Relaxed structures: F-43m CuBr(110) on I-42d CuAlSe2(110)

2 cells of CuBr(110) on 1 of CuAlSe2(110), with [1-1-2] along [1-11]; the film is strained by −0.9% and −2.1% in the plane and +1.9% along its normal. The learned potential PET-MAD placed the film on the substrate, for up to three pairs of terminations. DFT then relaxed up to 6 Å on each side of the interface, with the rest of the substrate held and the rest of the film rigid, and the same atoms of each slab alone.

The interface (12 Al, 24 Br, 36 Cu and 24 Se atoms), relaxed in r2SCAN+rVV10:
96
Lattice="6.7721 0 0 -2.1821 6.4109 0 0 0 60.48" pbc="T T F"
Se 3.432 2.434 7.012
Se -1.087 5.699 7.407
Cu 5.287 3.404 8.018
Al 3.074 0.429 8.052
Cu 2.54 2.913 9.155
Se 2.338 5.476 9.345
Se 0.108 2.388 9.415
Al 4.545 6.397 9.359
Se 3.455 2.398 11.349
Al -1.056 3.22 11.325
Se -1.074 5.612 11.34
Cu 1.213 6.386 11.268
Cu 0 0 13.304
Se 0.033 2.411 13.296
Al 2.295 3.205 13.304
Se 2.319 5.603 13.312
Al 3.386 0 15.275
Se 3.41 2.398 15.267
Cu -1.091 3.205 15.275
Se -1.058 5.616 15.283
Al 0 0 17.246
Cu 2.295 3.205 17.246
Se 2.328 5.616 17.238
Se 0.023 2.398 17.254
Cu 3.386 0 19.217
Se 3.419 2.411 19.225
Al -1.091 3.205 19.217
Se -1.068 5.603 19.209
Cu 0 0 21.188
Se 0.033 2.411 21.18
Al 2.295 3.205 21.188
Se 2.319 5.603 21.196
Al 3.386 0 23.159
Se 3.41 2.398 23.151
Cu -1.091 3.205 23.159
Se -1.058 5.616 23.168
Al 6.765 0 25.124
Se 0.026 2.399 25.141
Cu 2.303 3.191 25.14
Se 2.33 5.6 25.111
Se 3.425 2.373 27.11
Al 5.662 3.211 27.09
Se -1.058 5.603 27.079
Cu 1.218 6.369 27.09
Cu 6.632 0.003 28.903
Se 0.048 2.39 29.045
Al 2.286 3.295 28.997
Se 2.249 5.622 29.095
Br 3.285 2.428 31.004
Cu -0.447 3.556 30.997
Cu 1.078 5.687 31.075
Br -1.34 5.784 31.167
Cu 1.79 3.539 32.538
Cu 6.565 0.105 33.188
Br -0.317 2.536 33.194
Br 2.055 5.836 33.271
Br 2.972 2.694 35.003
Cu 3.073 0.334 35.245
Cu 5.264 3.322 35.205
Br -1.328 5.755 35.199
Cu 6.49 0.164 37.155
Br -0.286 2.59 37.158
Cu 2.013 3.369 37.155
Br 2.009 5.796 37.158
Cu 3.104 0.164 39.181
Br 3.1 2.59 39.184
Cu 5.399 3.369 39.181
Br -1.377 5.796 39.184
Cu 6.49 0.164 41.207
Br -0.286 2.59 41.21
Cu 2.013 3.369 41.207
Br 2.009 5.796 41.21
Cu 3.104 0.164 43.233
Br 3.1 2.59 43.236
Cu 5.399 3.369 43.233
Br -1.377 5.796 43.236
Cu 6.49 0.164 45.259
Br -0.286 2.59 45.261
Cu 2.013 3.369 45.259
Br 2.009 5.796 45.261
Cu 3.104 0.164 47.285
Br 3.1 2.59 47.287
Cu 5.399 3.369 47.285
Br -1.377 5.796 47.287
Br -0.128 2.483 49.144
Br 2.167 5.689 49.144
Cu 6.592 0.097 49.589
Cu 2.115 3.302 49.589
Br 3.476 2.343 51.272
Br -1.002 5.549 51.272
Cu -0.824 3 51.385
Cu 1.471 6.206 51.385
Cu 6.117 0.453 52.188
Cu 1.639 3.658 52.188
Br 0.045 2.375 53.482
Br 2.34 5.581 53.482

The strained slab of F-43m CuBr(110) alone (24 Br and 24 Cu atoms), relaxed in r2SCAN+rVV10:
48
Lattice="6.7721 0 0 -2.1821 6.4109 0 0 0 35.84" pbc="T T F"
Br 3.445 2.358 6.657
Br -1.047 5.577 6.654
Cu 2.749 0.421 7.944
Cu 5.058 3.632 7.938
Cu 2.601 2.971 8.761
Cu -1.895 6.176 8.765
Br 0.113 2.326 8.876
Br 2.403 5.53 8.877
Cu 3.206 0.091 10.537
Cu 5.501 3.297 10.529
Br 3.268 2.473 11.01
Br -1.208 5.678 11.009
Cu 6.493 0.162 12.859
Br -0.282 2.589 12.861
Cu 2.016 3.368 12.859
Br 2.013 5.794 12.861
Cu 3.107 0.162 14.884
Br 3.104 2.589 14.887
Cu 5.402 3.368 14.884
Br -1.373 5.794 14.887
Cu 6.493 0.162 16.91
Br -0.282 2.589 16.913
Cu 2.016 3.368 16.91
Br 2.013 5.794 16.913
Cu 3.107 0.162 18.936
Br 3.104 2.589 18.939
Cu 5.402 3.368 18.936
Br -1.373 5.794 18.939
Cu 6.493 0.162 20.962
Br -0.282 2.589 20.965
Cu 2.016 3.368 20.962
Br 2.013 5.794 20.965
Cu 3.107 0.162 22.988
Br 3.104 2.589 22.991
Cu 5.402 3.368 22.988
Br -1.373 5.794 22.991
Br -0.124 2.482 24.847
Br 2.171 5.687 24.847
Cu 6.596 0.095 25.292
Cu 2.119 3.301 25.292
Br 3.479 2.341 26.976
Br -0.998 5.547 26.976
Cu -0.82 2.998 27.088
Cu 1.475 6.204 27.088
Cu 6.12 0.451 27.891
Cu 1.643 3.657 27.891
Br 0.048 2.374 29.186
Br 2.343 5.579 29.186
